Relaxed structures from a DFT study of these cases:
- a 2-atom Ni cluster on monolayer WS2
- a single Ni adatom on monolayer WS2
- a 3-atom Ni cluster on monolayer WS2
- a 4-atom Ni cluster on monolayer WS2
- a 5-atom Ni cluster on monolayer WS2
- a 6-atom Ni cluster on monolayer WS2

They can include metastable forms and reference structures, such as a clean host or a free molecule. Learned potentials proposed many of the starting structures, and made any amorphous part.

A slab (Ni4S32W16), relaxed in r2SCAN+rVV10:
52
Lattice="12.6804 0 0 6.3402 10.9816 0 0 0 21.6" pbc="T T F"
S 1.586 0.915 1.977
S 4.765 0.898 1.981
S 7.925 0.906 2.012
S 11.084 0.899 1.98
S 3.16 3.678 1.981
S 6.344 3.663 1.994
S 9.509 3.662 1.995
S 12.691 3.678 1.981
S 4.747 6.41 2.012
S 7.926 6.404 1.995
S 11.104 6.41 2.011
S 14.266 6.412 2.021
S 12.686 9.149 2.021
S 15.845 9.148 2.02
S 6.321 9.15 1.98
S 9.53 9.152 1.981
W 3.17 -0.001 3.543
W 1.584 2.746 3.542
W 4.726 2.729 3.531
W 7.925 2.733 3.545
W 11.124 2.728 3.532
W 6.329 5.497 3.546
W 9.52 5.497 3.546
W 7.925 8.27 3.532
W 6.338 10.98 3.54
W 6.337 0.001 3.577
W 9.512 0.001 3.576
W 3.17 5.487 3.577
W 12.68 5.487 3.576
W 4.757 8.237 3.576
W 11.092 8.237 3.575
W 14.265 8.236 3.588
S 1.583 0.915 5.099
S 4.737 0.916 5.114
S 11.115 0.914 5.115
S 3.161 3.644 5.114
S 6.265 3.617 5.119
S 9.588 3.616 5.121
S 12.69 3.644 5.115
S 14.266 6.399 5.142
S 7.926 6.495 5.121
S 6.349 9.17 5.115
S 9.502 9.167 5.115
S 12.674 9.155 5.141
S 15.858 9.155 5.142
S 7.926 0.892 5.193
S 4.736 6.419 5.193
S 11.116 6.418 5.192
Ni 7.926 2.883 6.195
Ni 6.459 5.422 6.195
Ni 9.392 5.422 6.194
Ni 7.926 4.576 7.807

A slab (Ni4S32W16), relaxed in r2SCAN+rVV10:
52
Lattice="12.6804 0 0 6.3402 10.9816 0 0 0 21.6" pbc="T T F"
S 1.597 0.928 1.986
S 4.764 0.92 2.008
S 7.919 0.918 2.008
S 11.073 0.928 1.991
S 3.182 3.664 1.992
S 6.339 3.654 2.008
S 9.505 3.658 2.004
S 12.67 3.664 1.987
S 4.757 6.387 1.992
S 7.925 6.38 1.991
S 11.093 6.395 1.987
S 14.266 6.406 1.991
S 6.337 9.149 1.979
S 9.527 9.155 1.986
S 12.69 9.16 1.992
S 15.835 9.162 1.992
W 3.179 0.005 3.534
W 12.67 0.028 3.513
W 14.267 2.771 3.55
W 7.944 8.213 3.512
W 11.118 8.224 3.55
W 17.409 8.221 3.518
W 9.505 0.006 3.571
W 4.753 2.747 3.575
W 7.924 2.744 3.574
W 11.093 2.749 3.567
W 6.343 5.483 3.571
W 9.513 5.487 3.567
W 12.679 5.49 3.554
W 15.845 5.49 3.56
W 14.262 8.232 3.56
W 12.681 10.979 3.575
S 7.922 0.918 5.137
S 3.164 3.668 5.126
S 6.341 3.656 5.137
S 9.513 3.662 5.133
S 12.68 3.671 5.119
S 11.104 6.4 5.119
S 14.263 6.404 5.121
S 12.684 9.142 5.126
S 6.338 9.15 5.072
S 4.777 0.927 5.187
S 11.072 0.93 5.171
S 1.573 0.994 5.154
S 4.751 6.363 5.163
S 7.926 6.379 5.171
S 9.573 9.101 5.153
S 15.812 9.169 5.163
Ni 4.812 8.269 6.117
Ni 7.89 8.324 6.146
Ni 6.398 10.907 6.146
Ni 9.426 10.933 6.125

A slab (Ni4S32W16), relaxed in r2SCAN+rVV10:
52
Lattice="12.6804 0 0 6.3402 10.9816 0 0 0 21.6" pbc="T T F"
S 1.579 0.908 1.978
S 4.756 0.916 1.975
S 7.93 0.904 1.99
S 11.094 0.901 2.005
S 3.175 3.674 1.983
S 6.331 3.673 1.979
S 9.507 3.659 1.991
S 12.685 3.662 1.99
S 4.752 6.412 2.006
S 7.916 6.411 1.999
S 11.095 6.41 1.993
S 14.274 6.414 2.003
S 6.336 9.143 2.004
S 9.498 9.149 1.98
S 12.693 9.149 1.985
S 15.852 9.149 2.016
W 3.17 0.001 3.538
W 1.608 2.735 3.546
W 4.754 2.747 3.543
W 7.901 2.74 3.545
W 11.097 2.741 3.528
W 9.501 5.496 3.53
W 12.689 5.496 3.53
W 11.094 8.265 3.548
W 12.674 10.974 3.547
W 15.847 10.98 3.55
W 3.172 5.489 3.569
W 6.336 5.49 3.564
W 4.761 8.235 3.58
W 7.926 8.238 3.568
W 14.257 8.238 3.575
W 6.353 10.971 3.567
S 1.606 0.91 5.112
S 4.748 0.915 5.102
S 9.446 3.618 5.141
S 12.745 3.621 5.15
S 3.18 3.651 5.116
S 6.326 3.658 5.113
S 4.758 6.397 5.134
S 11.093 6.489 5.147
S 6.349 9.15 5.136
S 9.511 9.167 5.114
S 12.674 9.165 5.122
S 7.863 0.939 5.152
S 11.168 0.902 5.208
S 7.899 6.418 5.178
S 14.287 6.416 5.182
S 15.848 9.107 5.183
Ni 9.512 0.037 6.103
Ni 11.089 2.809 6.145
Ni 9.588 5.441 6.126
Ni 12.599 5.447 6.129

A slab (Ni4S32W16), relaxed in r2SCAN+rVV10:
52
Lattice="12.6804 0 0 6.3402 10.9816 0 0 0 21.6" pbc="T T F"
S 1.576 0.92 2.011
S 4.755 0.912 1.992
S 7.934 0.92 2.012
S 11.095 0.921 2.021
S 3.15 3.66 1.979
S 6.36 3.659 1.979
S 9.515 3.657 2.021
S 12.675 3.658 2.021
S 4.755 6.406 1.973
S 7.936 6.39 1.979
S 11.096 6.396 2.011
S 14.255 6.389 1.979
S 6.331 9.169 1.979
S 9.513 9.153 1.992
S 12.677 9.153 1.992
S 15.86 9.169 1.979
W 3.159 0.007 3.545
W 6.352 0.007 3.545
W 4.755 2.779 3.53
W 3.169 5.49 3.54
W 6.342 5.49 3.539
W 4.756 8.238 3.54
W 7.896 8.219 3.531
W 11.096 8.223 3.545
W 14.295 8.219 3.53
W 1.589 2.746 3.578
W 7.922 2.746 3.578
W 11.095 2.745 3.589
W 9.508 5.494 3.577
W 12.683 5.494 3.578
W 6.341 10.978 3.577
W 15.85 10.978 3.578
S 11.096 0.907 5.144
S 4.755 1.004 5.12
S 3.18 3.678 5.115
S 6.33 3.679 5.115
S 9.504 3.665 5.144
S 12.687 3.664 5.144
S 4.756 6.406 5.098
S 7.905 6.405 5.115
S 14.286 6.406 5.115
S 6.33 9.134 5.115
S 9.434 9.107 5.121
S 12.757 9.107 5.12
S 15.861 9.133 5.115
S 1.565 0.927 5.198
S 7.945 0.926 5.198
S 11.095 6.383 5.198
Ni 11.096 8.368 6.19
Ni 9.625 10.915 6.19
Ni 12.565 10.915 6.191
Ni 11.093 10.066 7.8

A slab (Ni4S32W16), relaxed in PBEsol:
52
Lattice="12.5852 0 0 6.2926 10.8991 0 0 0 21.4378" pbc="T T F"
S 1.585 0.921 1.959
S 4.726 0.912 1.977
S 7.86 0.911 1.977
S 10.989 0.918 1.96
S 3.159 3.636 1.958
S 6.292 3.627 1.977
S 9.432 3.629 1.971
S 12.575 3.635 1.953
S 4.724 6.341 1.962
S 7.863 6.333 1.96
S 11.009 6.348 1.953
S 14.159 6.358 1.957
S 6.289 9.081 1.958
S 9.456 9.086 1.959
S 12.594 9.092 1.958
S 15.719 9.095 1.962
W 3.155 0.005 3.514
W 9.433 0.006 3.546
W 12.574 0.03 3.494
W 4.717 2.726 3.547
W 7.864 2.724 3.547
W 11.009 2.728 3.537
W 14.16 2.753 3.523
W 6.295 5.441 3.546
W 9.44 5.446 3.537
W 12.584 5.449 3.524
W 15.727 5.449 3.53
W 7.886 8.149 3.494
W 11.037 8.161 3.523
W 14.155 8.171 3.53
W 17.276 8.158 3.498
W 12.585 10.896 3.548
S 6.291 9.082 5.045
S 7.86 0.911 5.115
S 10.983 0.927 5.15
S 1.562 0.997 5.127
S 3.141 3.642 5.102
S 6.292 3.627 5.115
S 9.443 3.635 5.109
S 12.582 3.645 5.095
S 4.714 6.307 5.14
S 7.868 6.323 5.15
S 11.021 6.349 5.095
S 14.156 6.356 5.095
S 9.51 9.029 5.127
S 12.591 9.074 5.102
S 15.685 9.103 5.14
S 4.745 0.923 5.164
Ni 4.768 8.202 6.101
Ni 7.837 8.256 6.129
Ni 6.349 10.834 6.129
Ni 9.357 10.852 6.109

A slab (Ni4S32W16), relaxed in rev-vdW-DF2:
52
Lattice="12.6932 0 0 6.3466 10.9926 0 0 0 21.6218" pbc="T T F"
S 1.598 0.926 1.982
S 4.767 0.92 1.999
S 7.927 0.918 1.996
S 11.086 0.928 1.983
S 3.186 3.668 1.979
S 6.345 3.657 1.996
S 9.515 3.661 1.992
S 12.682 3.667 1.974
S 4.762 6.397 1.985
S 7.933 6.389 1.983
S 11.104 6.402 1.974
S 14.281 6.413 1.978
S 6.343 9.158 1.985
S 9.534 9.165 1.983
S 12.703 9.17 1.98
S 15.854 9.17 1.985
W 3.183 0.005 3.546
W 12.681 0.031 3.526
W 7.954 8.219 3.526
W 17.424 8.228 3.532
W 9.514 0.006 3.572
W 7.932 2.747 3.575
W 4.758 2.751 3.577
W 11.104 2.753 3.568
W 14.281 2.776 3.551
W 6.349 5.488 3.573
W 9.523 5.492 3.568
W 12.692 5.496 3.554
W 15.861 5.495 3.561
W 11.131 8.232 3.551
W 14.275 8.24 3.561
W 12.695 10.989 3.577
S 3.167 3.672 5.141
S 9.522 3.666 5.147
S 12.693 3.676 5.133
S 11.117 6.406 5.133
S 14.276 6.41 5.134
S 6.347 9.16 5.095
S 12.697 9.151 5.141
S 4.789 0.933 5.201
S 7.93 0.919 5.151
S 11.075 0.936 5.187
S 1.576 1.002 5.17
S 6.347 3.659 5.151
S 4.755 6.361 5.178
S 7.935 6.375 5.187
S 9.589 9.109 5.17
S 15.82 9.182 5.178
Ni 4.809 8.273 6.162
Ni 7.904 8.323 6.194
Ni 6.4 10.928 6.193
Ni 9.441 10.948 6.172

A slab (Ni4S32W16), relaxed in PBEsol:
52
Lattice="12.5852 0 0 6.2926 10.8991 0 0 0 21.4378" pbc="T T F"
S 4.72 6.358 1.944
S 1.566 0.912 1.973
S 4.719 0.904 1.971
S 7.873 0.912 1.973
S 11.012 0.914 1.98
S 3.13 3.631 1.95
S 6.308 3.632 1.95
S 9.444 3.63 1.979
S 12.58 3.631 1.979
S 7.875 6.345 1.95
S 11.012 6.349 1.973
S 14.149 6.345 1.95
S 6.286 9.097 1.95
S 9.442 9.084 1.971
S 12.582 9.085 1.971
S 15.738 9.097 1.95
W 3.13 0.009 3.52
W 6.309 0.01 3.52
W 1.575 2.725 3.544
W 7.864 2.725 3.544
W 4.719 2.756 3.514
W 3.146 5.449 3.516
W 6.293 5.449 3.516
W 9.438 5.451 3.544
W 12.586 5.451 3.544
W 4.719 8.175 3.515
W 7.839 8.159 3.515
W 11.012 8.155 3.52
W 14.185 8.159 3.515
W 6.293 10.898 3.544
W 15.731 10.898 3.544
W 11.012 2.725 3.552
S 11.012 0.903 5.114
S 4.719 0.993 5.112
S 3.151 3.649 5.093
S 6.288 3.649 5.094
S 9.434 3.636 5.113
S 12.59 3.636 5.114
S 4.719 6.358 5.08
S 7.85 6.354 5.094
S 14.174 6.354 5.094
S 9.365 9.04 5.112
S 12.659 9.04 5.112
S 6.281 9.071 5.093
S 15.743 9.071 5.094
S 1.534 0.931 5.17
S 7.905 0.931 5.17
S 11.012 6.312 5.17
Ni 11.012 8.252 6.148
Ni 9.507 10.86 6.148
Ni 12.517 10.86 6.148
Ni 11.012 9.99 7.663

A slab (Ni4S32W16), relaxed in rev-vdW-DF2:
52
Lattice="12.6932 0 0 6.3466 10.9926 0 0 0 21.6218" pbc="T T F"
S 1.581 0.919 1.996
S 4.76 0.913 1.995
S 7.939 0.919 1.996
S 11.107 0.92 2
S 3.159 3.663 1.971
S 6.361 3.663 1.971
S 9.524 3.662 2
S 12.689 3.662 2
S 4.76 6.412 1.966
S 7.941 6.4 1.972
S 11.106 6.406 1.996
S 14.272 6.4 1.971
S 6.34 9.174 1.972
S 9.523 9.162 1.995
S 12.69 9.162 1.995
S 15.873 9.174 1.971
W 4.76 2.781 3.545
W 3.173 5.496 3.546
W 6.347 5.496 3.546
W 4.76 8.245 3.546
W 7.905 8.228 3.545
W 14.308 8.228 3.545
W 3.157 0.009 3.553
W 6.363 0.009 3.553
W 1.588 2.749 3.573
W 7.931 2.749 3.573
W 11.107 2.748 3.58
W 9.518 5.497 3.573
W 12.695 5.497 3.573
W 11.107 8.226 3.553
W 6.346 10.99 3.573
W 15.867 10.99 3.573
S 3.178 3.681 5.133
S 6.342 3.68 5.133
S 4.76 6.412 5.118
S 7.917 6.408 5.133
S 14.296 6.408 5.133
S 6.335 9.149 5.133
S 15.878 9.149 5.133
S 1.546 0.94 5.207
S 7.974 0.94 5.207
S 11.106 0.911 5.151
S 4.76 1.001 5.151
S 9.515 3.667 5.151
S 12.698 3.667 5.151
S 11.107 6.365 5.207
S 9.446 9.118 5.152
S 12.767 9.118 5.152
Ni 11.107 8.326 6.216
Ni 9.591 10.952 6.216
Ni 12.623 10.952 6.216
Ni 11.107 10.077 7.76

A slab (Ni5S32W16), relaxed in r2SCAN+rVV10:
53
Lattice="12.6804 0 0 6.3402 10.9816 0 0 0 21.6" pbc="T T F"
S 1.567 0.923 1.984
S 4.756 0.913 1.969
S 7.944 0.923 1.984
S 11.096 0.934 1.988
S 3.148 3.677 1.986
S 6.364 3.678 1.985
S 9.523 3.667 2.019
S 12.669 3.666 2.019
S 4.756 6.406 1.981
S 7.943 6.406 2.003
S 11.094 6.394 2.021
S 14.248 6.406 2.003
S 6.345 9.141 1.984
S 9.515 9.124 1.99
S 12.675 9.124 1.991
S 15.844 9.141 1.983
W 14.257 2.75 3.54
W 4.755 2.773 3.502
W 7.933 2.75 3.54
W 4.753 8.233 3.545
W 9.489 10.959 3.507
W 12.701 10.959 3.507
W 15.871 10.969 3.546
W 18.999 10.97 3.547
W 11.095 2.741 3.589
W 6.345 5.512 3.557
W 9.508 5.49 3.589
W 12.68 5.49 3.588
W 15.845 5.512 3.557
W 7.925 8.234 3.564
W 11.094 8.229 3.576
W 14.264 8.234 3.565
S 4.756 0.917 5.048
S 1.525 0.865 5.149
S 7.987 0.865 5.149
S 11.095 0.899 5.125
S 4.756 6.424 5.113
S 7.919 6.415 5.135
S 11.096 6.408 5.148
S 14.272 6.414 5.134
S 6.331 9.144 5.111
S 15.86 9.145 5.112
S 3.192 3.727 5.165
S 6.32 3.727 5.164
S 9.528 3.669 5.197
S 12.664 3.67 5.197
S 9.511 9.13 5.169
S 12.68 9.13 5.17
Ni 3.212 0.099 6.146
Ni 6.301 0.101 6.145
Ni 1.671 2.691 6.137
Ni 7.84 2.689 6.138
Ni 4.756 2.667 6.166

A slab (Ni5S32W16), relaxed in r2SCAN+rVV10:
53
Lattice="12.6804 0 0 6.3402 10.9816 0 0 0 21.6" pbc="T T F"
S 1.578 0.934 1.979
S 4.757 0.916 1.991
S 7.924 0.917 1.992
S 11.105 0.932 1.984
S 3.161 3.663 2.012
S 6.338 3.657 1.99
S 9.523 3.666 2.015
S 12.682 3.666 2.029
S 4.734 6.403 1.979
S 7.941 6.404 1.972
S 11.107 6.405 2.018
S 14.26 6.399 2.019
S 6.338 9.15 1.969
S 9.521 9.135 1.976
S 12.68 9.143 2.008
S 15.841 9.132 1.975
W 4.745 2.749 3.543
W 7.929 2.749 3.542
W 6.339 5.521 3.529
W 4.754 8.234 3.538
W 7.924 8.234 3.533
W 6.348 10.978 3.539
W 9.481 10.963 3.53
W 12.68 10.969 3.543
W 15.871 10.959 3.53
W 1.59 2.736 3.581
W 11.095 2.741 3.557
W 3.172 5.49 3.577
W 9.508 5.505 3.573
W 12.679 5.496 3.594
W 11.093 8.24 3.574
W 14.267 8.236 3.57
S 11.106 0.842 5.146
S 1.577 0.894 5.117
S 4.681 0.87 5.116
S 8 0.877 5.116
S 6.34 3.744 5.122
S 4.766 6.422 5.113
S 7.912 6.43 5.109
S 11.088 6.416 5.142
S 14.276 6.416 5.141
S 6.345 9.146 5.094
S 9.49 9.15 5.109
S 15.867 9.143 5.111
S 3.158 3.671 5.194
S 9.48 3.729 5.225
S 12.721 3.675 5.189
S 12.682 9.13 5.19
Ni 11.064 2.719 6.11
Ni 6.342 0.144 6.194
Ni 4.877 2.669 6.197
Ni 7.842 2.694 6.205
Ni 6.36 1.835 7.801

A slab (Ni5S32W16), relaxed in r2SCAN+rVV10:
53
Lattice="12.6804 0 0 6.3402 10.9816 0 0 0 21.6" pbc="T T F"
S 1.601 0.931 1.984
S 4.764 0.92 2.018
S 7.916 0.916 2.014
S 11.069 0.929 1.989
S 3.184 3.666 1.998
S 6.336 3.652 2.014
S 9.503 3.656 2.003
S 12.671 3.666 1.986
S 4.757 6.386 1.995
S 7.924 6.375 1.989
S 11.095 6.395 1.987
S 14.269 6.408 1.996
S 6.336 9.149 1.968
S 9.533 9.157 1.985
S 12.692 9.16 1.999
S 15.835 9.162 1.994
W 3.175 0.003 3.539
W 12.668 0.036 3.508
W 14.264 2.772 3.549
W 7.95 8.208 3.508
W 17.405 8.218 3.521
W 9.504 0.005 3.573
W 4.75 2.747 3.583
W 7.922 2.744 3.577
W 11.091 2.751 3.563
W 6.341 5.482 3.573
W 9.513 5.484 3.563
W 12.68 5.49 3.553
W 15.847 5.492 3.564
W 11.118 8.222 3.55
W 14.265 8.233 3.564
W 12.679 10.977 3.584
S 6.345 9.154 4.997
S 7.922 0.919 5.141
S 3.16 3.669 5.13
S 6.342 3.656 5.141
S 9.515 3.663 5.133
S 12.678 3.673 5.118
S 11.105 6.397 5.119
S 14.261 6.404 5.123
S 12.684 9.139 5.13
S 4.772 0.925 5.193
S 11.07 0.934 5.17
S 1.568 0.991 5.15
S 4.756 6.372 5.168
S 7.929 6.375 5.17
S 9.567 9.099 5.15
S 15.822 9.169 5.168
Ni 9.421 10.93 6.135
Ni 4.861 8.298 6.175
Ni 7.856 8.346 6.188
Ni 6.4 10.867 6.188
Ni 6.346 9.155 7.794

A slab (Ni5S32W16), relaxed in r2SCAN+rVV10:
53
Lattice="12.6804 0 0 6.3402 10.9816 0 0 0 21.6" pbc="T T F"
S 1.601 0.927 1.983
S 4.768 0.923 2.02
S 7.916 0.921 2.022
S 11.068 0.926 1.989
S 6.34 3.645 2.02
S 9.501 3.646 2.002
S 3.186 3.651 1.988
S 12.669 3.66 1.98
S 4.753 6.386 1.983
S 7.928 6.378 1.984
S 11.096 6.406 1.979
S 14.26 6.416 1.98
S 6.338 9.152 1.968
S 9.536 9.163 1.984
S 12.689 9.167 2.002
S 15.827 9.17 1.989
W 3.179 0.004 3.54
W 12.671 0.029 3.506
W 14.266 2.769 3.547
W 6.341 5.481 3.54
W 12.679 5.492 3.542
W 15.83 5.479 3.547
W 7.949 8.223 3.502
W 17.405 8.23 3.506
W 9.505 0.003 3.576
W 4.751 2.748 3.59
W 7.927 2.746 3.59
W 11.094 2.747 3.565
W 9.526 5.476 3.556
W 11.116 8.23 3.556
W 14.264 8.237 3.564
W 12.681 10.98 3.59
S 6.341 9.151 5.048
S 3.154 3.67 5.127
S 9.523 3.663 5.136
S 12.68 3.674 5.112
S 11.112 6.396 5.112
S 14.254 6.4 5.112
S 12.684 9.139 5.136
S 4.772 0.926 5.199
S 7.928 0.914 5.15
S 11.076 0.928 5.17
S 1.571 0.994 5.152
S 6.34 3.64 5.199
S 4.68 6.378 5.152
S 7.994 6.391 5.167
S 9.557 9.099 5.167
S 15.83 9.162 5.17
Ni 6.335 5.591 6.132
Ni 4.858 8.226 6.14
Ni 6.401 10.897 6.14
Ni 9.42 10.935 6.132
Ni 7.857 8.276 6.16

A slab (Ni5S32W16), relaxed in r2SCAN+rVV10:
53
Lattice="12.6804 0 0 6.3402 10.9816 0 0 0 21.6" pbc="T T F"
S 1.607 0.928 1.995
S 4.755 0.922 2.01
S 7.904 0.928 1.995
S 11.095 0.915 1.979
S 3.177 3.667 2.017
S 6.333 3.667 2.017
S 9.491 3.666 1.991
S 12.7 3.666 1.991
S 4.755 6.399 2.016
S 7.92 6.388 1.988
S 11.095 6.402 1.987
S 14.271 6.388 1.988
S 6.34 9.137 1.984
S 15.851 9.137 1.984
S 9.521 9.162 1.98
S 12.67 9.162 1.98
W 11.095 2.778 3.513
W 4.755 8.226 3.549
W 7.951 8.221 3.536
W 11.095 8.237 3.547
W 14.24 8.221 3.535
W 6.372 10.977 3.521
W 15.819 10.977 3.521
W 1.592 2.746 3.575
W 4.755 2.747 3.582
W 7.919 2.746 3.575
W 6.343 5.496 3.582
W 9.512 5.494 3.557
W 12.679 5.494 3.557
W 15.848 5.496 3.582
W 9.513 10.978 3.569
W 12.678 10.978 3.569
S 11.095 0.922 5.048
S 4.755 0.907 5.136
S 3.173 3.664 5.142
S 6.338 3.664 5.142
S 7.941 6.413 5.125
S 11.095 6.41 5.115
S 14.25 6.413 5.125
S 6.416 9.119 5.132
S 9.52 9.139 5.116
S 12.671 9.139 5.116
S 15.775 9.119 5.132
S 1.613 0.929 5.181
S 7.897 0.929 5.181
S 9.475 3.688 5.165
S 12.716 3.688 5.165
S 4.755 6.387 5.203
Ni 11.096 2.68 6.121
Ni 17.436 8.369 6.195
Ni 15.961 10.964 6.196
Ni 18.909 10.964 6.196
Ni 17.435 10.106 7.777

A slab (Ni5S32W16), relaxed in r2SCAN+rVV10:
53
Lattice="12.6804 0 0 6.3402 10.9816 0 0 0 21.6" pbc="T T F"
S 1.576 0.903 1.971
S 4.756 0.917 1.966
S 7.935 0.9 1.984
S 11.094 0.902 2.013
S 3.177 3.68 1.977
S 6.33 3.679 1.973
S 9.513 3.663 1.991
S 12.678 3.666 1.99
S 4.752 6.414 2.018
S 7.917 6.41 2.007
S 11.095 6.403 1.991
S 14.272 6.413 2.012
S 6.334 9.142 2.016
S 9.491 9.148 1.973
S 12.699 9.148 1.978
S 15.853 9.148 2.028
W 3.17 0 3.53
W 1.612 2.732 3.53
W 4.754 2.747 3.536
W 7.897 2.739 3.53
W 11.097 2.739 3.542
W 9.499 5.497 3.543
W 12.69 5.498 3.544
W 11.094 8.269 3.531
W 12.674 10.975 3.539
W 9.506 0.002 3.556
W 3.168 5.487 3.576
W 6.34 5.487 3.571
W 4.761 8.235 3.593
W 7.93 8.236 3.574
W 14.254 8.236 3.582
W 6.354 10.975 3.572
S 1.614 0.914 5.108
S 4.747 0.915 5.093
S 7.856 0.943 5.149
S 3.18 3.643 5.113
S 6.325 3.65 5.111
S 9.441 3.616 5.12
S 12.751 3.619 5.126
S 4.758 6.393 5.142
S 11.093 6.493 5.121
S 6.353 9.153 5.143
S 9.519 9.171 5.11
S 12.666 9.169 5.119
S 11.169 0.906 5.225
S 7.904 6.417 5.193
S 14.283 6.413 5.197
S 15.844 9.11 5.191
Ni 9.503 0.042 6.108
Ni 11.091 2.836 6.206
Ni 9.619 5.425 6.19
Ni 12.567 5.43 6.194
Ni 11.089 4.565 7.783

A slab (Ni5S32W16), relaxed in PBEsol:
53
Lattice="12.5852 0 0 6.2926 10.8991 0 0 0 21.4378" pbc="T T F"
S 12.574 3.631 1.944
S 11.011 6.359 1.944
S 14.154 6.368 1.944
S 6.291 9.084 1.946
S 1.59 0.919 1.955
S 4.731 0.915 1.991
S 7.855 0.914 1.993
S 10.984 0.915 1.958
S 3.164 3.623 1.954
S 6.293 3.619 1.991
S 9.427 3.618 1.969
S 4.719 6.338 1.956
S 7.867 6.329 1.956
S 9.464 9.096 1.956
S 12.592 9.101 1.969
S 15.711 9.104 1.958
W 3.155 0.005 3.52
W 12.575 0.031 3.486
W 11.011 2.725 3.533
W 14.158 2.751 3.518
W 6.293 5.44 3.52
W 9.456 5.434 3.528
W 15.709 5.437 3.518
W 12.583 5.451 3.509
W 7.892 8.159 3.483
W 11.034 8.168 3.528
W 14.158 8.176 3.533
W 17.273 8.168 3.486
W 9.433 0.003 3.552
W 4.715 2.727 3.564
W 7.867 2.726 3.565
W 12.585 10.898 3.565
S 6.294 9.082 5.02
S 7.867 0.907 5.129
S 10.988 0.926 5.149
S 1.559 0.997 5.125
S 3.131 3.642 5.104
S 9.454 3.635 5.112
S 12.582 3.647 5.086
S 4.636 6.326 5.126
S 7.942 6.338 5.141
S 11.031 6.347 5.087
S 14.144 6.353 5.086
S 9.494 9.026 5.141
S 12.591 9.069 5.112
S 15.704 9.095 5.148
S 4.74 0.922 5.178
S 6.291 3.609 5.178
Ni 6.287 5.549 6.115
Ni 4.815 8.164 6.123
Ni 7.803 8.211 6.144
Ni 6.35 10.822 6.123
Ni 9.349 10.854 6.115

A slab (Ni5S32W16), relaxed in rev-vdW-DF2:
53
Lattice="12.6932 0 0 6.3466 10.9926 0 0 0 21.6218" pbc="T T F"
S 1.602 0.925 1.98
S 4.771 0.923 2.011
S 7.923 0.922 2.009
S 11.081 0.926 1.98
S 9.511 3.649 1.989
S 3.19 3.655 1.975
S 6.346 3.652 2.011
S 12.682 3.663 1.967
S 4.76 6.394 1.98
S 7.934 6.386 1.979
S 11.107 6.412 1.965
S 14.275 6.423 1.967
S 6.345 9.162 1.971
S 9.543 9.173 1.979
S 12.702 9.176 1.989
S 15.845 9.177 1.98
W 12.682 0.031 3.519
W 14.28 2.774 3.548
W 12.692 5.497 3.541
W 15.845 5.484 3.548
W 7.96 8.229 3.516
W 17.421 8.238 3.519
W 3.183 0.005 3.551
W 9.514 0.004 3.577
W 7.936 2.748 3.591
W 4.755 2.751 3.591
W 11.105 2.75 3.566
W 6.347 5.486 3.551
W 9.537 5.481 3.557
W 11.129 8.237 3.557
W 14.278 8.244 3.566
W 12.694 10.991 3.591
S 3.157 3.673 5.142
S 12.693 3.679 5.126
S 11.125 6.402 5.126
S 14.267 6.405 5.126
S 12.697 9.148 5.15
S 6.348 9.16 5.069
S 4.785 0.93 5.213
S 7.935 0.915 5.164
S 11.079 0.934 5.186
S 1.573 1.001 5.168
S 6.346 3.636 5.213
S 9.532 3.667 5.15
S 4.68 6.382 5.168
S 8.007 6.391 5.182
S 9.575 9.107 5.182
S 15.837 9.175 5.186
Ni 6.341 5.591 6.178
Ni 4.855 8.237 6.189
Ni 7.871 8.281 6.211
Ni 6.401 10.914 6.189
Ni 9.435 10.95 6.178

A slab (Ni5S32W16), relaxed in PBEsol:
53
Lattice="12.5852 0 0 6.2926 10.8991 0 0 0 21.4378" pbc="T T F"
S 1.595 0.922 1.955
S 4.719 0.915 1.968
S 7.844 0.922 1.955
S 11.012 0.906 1.959
S 3.153 3.641 1.975
S 6.286 3.641 1.975
S 9.423 3.639 1.962
S 12.601 3.639 1.962
S 7.863 6.344 1.961
S 14.161 6.344 1.961
S 4.719 6.352 1.978
S 11.012 6.354 1.96
S 6.294 9.065 1.961
S 9.447 9.089 1.952
S 12.577 9.089 1.952
S 15.73 9.065 1.961
W 3.15 0 3.535
W 6.289 0 3.535
W 1.581 2.727 3.542
W 4.719 2.727 3.544
W 7.858 2.727 3.542
W 11.012 2.755 3.497
W 6.293 5.454 3.55
W 9.44 5.453 3.535
W 12.584 5.453 3.534
W 15.731 5.454 3.55
W 4.719 8.157 3.522
W 7.889 8.161 3.521
W 11.012 8.175 3.525
W 14.135 8.161 3.521
W 6.335 10.895 3.495
W 15.689 10.895 3.495
S 11.012 0.9 5.025
S 4.72 0.904 5.105
S 3.151 3.636 5.112
S 6.287 3.636 5.112
S 9.4 3.656 5.141
S 12.624 3.656 5.141
S 7.876 6.361 5.105
S 11.012 6.362 5.098
S 14.148 6.361 5.105
S 6.365 9.053 5.126
S 9.449 9.078 5.096
S 12.575 9.078 5.096
S 15.659 9.053 5.126
S 1.623 0.936 5.153
S 7.816 0.936 5.153
S 4.72 6.317 5.175
Ni 9.5 0.016 6.148
Ni 12.524 0.016 6.147
Ni 11.012 2.638 6.11
Ni 17.305 8.249 6.149
Ni 17.305 10.039 7.631
